Relaxed structures from a DFT study of Sn on Si's site in Si3N4 (P63/m)

They can include metastable forms and reference structures, such as a clean host or a free molecule. Learned potentials proposed many of the starting structures, and made any amorphous part.

A periodic cell (N96Si71Sn, charge -2), relaxed in HSE06:
168
Lattice="0 -13.173 0 11.4082 -6.5865 0 -3.8027 6.5865 11.6245" pbc="T T T"
N 8.614 -15.298 0.735
Si 5.411 -14.677 0.714
Si 2.406 -14.276 0.73
Si 10.028 -14.333 0.728
N 5.218 -12.946 0.731
N 8.993 -11.258 0.723
N 1.405 -11.172 0.744
Si -0.2 -10.504 0.716
Si 7.427 -10.54 0.734
N 0.01 -8.778 0.734
N 4.872 -8.802 0.742
Si 1.6 -8.104 0.72
Si 9.241 -8.1 0.732
Si 6.335 -7.814 0.726
N 1.428 -6.363 0.724
N 9.053 -6.393 0.732
N 1.019 -2.148 0.734
N 3.793 -2.109 0.74
N 7.691 -8.855 0.786
N 5.008 -4.617 0.828
Si 3.543 -3.801 0.78
Si 5.982 -5.068 2.116
N 10.389 -17.577 2.174
Si 7.816 -15.85 2.159
N 6.232 -15.129 2.178
N 2.382 -13.354 2.196
N 10.03 -13.378 2.187
Si 5.189 -12.014 2.186
Si 9.821 -11.663 2.182
Si 2.221 -11.63 2.194
N 3.815 -10.969 2.199
N 6.603 -11.014 2.188
Si 4.033 -9.256 2.182
N 10.06 -8.552 2.197
N 2.447 -8.54 2.177
N 6.23 -6.81 2.16
Si 1.369 -5.414 2.183
Si 8.97 -5.425 2.156
N -0.012 -4.383 2.179
N 7.587 -4.388 2.193
N 2.687 -4.31 2.219
Si 0.228 -2.67 2.189
N 8.627 -15.344 3.626
Si 5.399 -14.689 3.627
Si 10.033 -14.33 3.63
N 5.211 -12.963 3.639
N 1.38 -11.187 3.642
N 8.982 -11.204 3.631
Si -0.211 -10.495 3.623
Si 7.4 -10.492 3.637
N 0.01 -8.778 3.633
N 4.834 -8.756 3.639
N 7.616 -8.779 3.646
Si 1.601 -8.101 3.629
Si 9.207 -8.096 3.633
Si 6.237 -7.729 3.622
N 1.418 -6.374 3.632
N 9.019 -6.373 3.629
N 5.167 -4.639 3.634
Si 3.594 -3.909 3.636
N 1.025 -2.158 3.644
N 3.809 -2.189 3.639
Si 2.432 -1.145 3.641
Si 5.181 -12.014 5.094
Si 2.208 -11.645 5.102
N 3.804 -10.97 5.085
N 6.589 -10.994 5.088
Si 4.022 -9.256 5.091
N 2.438 -8.546 5.084
N -1.402 -6.784 5.08
N 6.209 -6.791 5.084
Si 1.387 -5.424 5.085
Si 8.988 -5.424 5.077
Si -1.586 -5.059 5.081
Si 6.013 -5.066 5.073
N 0.005 -4.382 5.079
N 2.786 -4.404 5.096
N 7.606 -4.386 5.093
Si 0.22 -2.663 5.09
Si 7.821 -2.67 5.076
N -1.366 -1.96 5.091
N 6.236 -1.963 5.081
N 2.405 -0.198 5.092
N -1.02 2.185 5.073
N 8.628 -15.333 6.524
N 5.217 -12.96 6.543
N 1.364 -11.221 6.541
N 8.985 -11.187 6.528
Si -0.211 -10.495 6.532
Si 7.392 -10.494 6.545
N 0.006 -8.774 6.527
N 4.826 -8.759 6.542
N 7.616 -8.78 6.538
Si 1.597 -8.104 6.541
Si 9.206 -8.099 6.544
Si -1.375 -7.734 6.533
Si 6.232 -7.743 6.535
N 1.406 -6.377 6.534
N 9.025 -6.373 6.536
N 5.181 -4.622 6.536
Si 3.603 -3.907 6.54
N 1.031 -2.166 6.538
N 3.813 -2.192 6.53
Si 5.405 -1.511 6.538
Si 2.437 -1.14 6.553
Si 5.166 -12.013 8.015
N 3.784 -10.974 7.979
N 6.586 -10.992 7.994
Si 4.014 -9.264 8.008
N 2.429 -8.542 7.99
N -1.422 -6.767 7.975
N 6.229 -6.792 7.98
Si 1.388 -5.427 7.988
Si 6.019 -5.078 7.984
Si -1.581 -5.044 7.979
N 0.012 -4.382 7.969
N 2.801 -4.427 7.987
N 7.594 -4.384 7.994
Si 0.23 -2.668 7.993
Si 7.833 -2.671 7.98
N -1.356 -1.955 7.996
N 6.258 -1.966 7.974
N 2.427 -0.222 8.015
Si -2.433 1.173 7.984
N -1.116 2.278 7.951
Si 2.179 1.52 8.058
N 1.205 1.97 9.346
N 7.615 -8.778 9.436
N -0.01 -8.696 9.427
N 4.811 -8.711 9.433
Si -1.397 -7.69 9.442
Si 6.225 -7.747 9.439
N 1.415 -6.359 9.441
N 5.191 -4.673 9.446
N -2.398 -4.585 9.427
Si 3.626 -3.954 9.44
N 3.889 -2.268 9.388
N 1.069 -2.215 9.433
Si 5.439 -1.513 9.439
Si 2.533 -1.227 9.448
N -2.374 0.224 9.445
N 5.25 0.194 9.439
Si -0.26 2.785 9.39
N -2.784 4.438 9.436
Si 7.405 -10.503 9.453
Si 1.608 -8.09 9.455
Si -2.203 -1.517 9.452
Si 5.136 -11.981 10.898
N 6.672 -11.058 10.896
N 3.902 -10.935 10.898
Si 4.008 -9.323 10.896
N 2.443 -8.505 10.896
N 6.241 -6.802 10.896
N -1.44 -6.75 10.898
Si 1.394 -5.423 10.898
Si 6.034 -5.092 10.896
Si -1.584 -5.023 10.898
N 0.018 -4.382 10.897
N 2.811 -4.423 10.899
N 7.607 -4.383 10.898
Si 0.243 -2.667 10.899
Si 7.839 -2.67 10.897
N -1.387 -2.028 10.898
N 6.257 -1.976 10.898
N 2.613 -0.395 10.899
Sn 0.726 0.546 10.899
Si -2.408 1.188 10.897
N -1.107 2.36 10.897
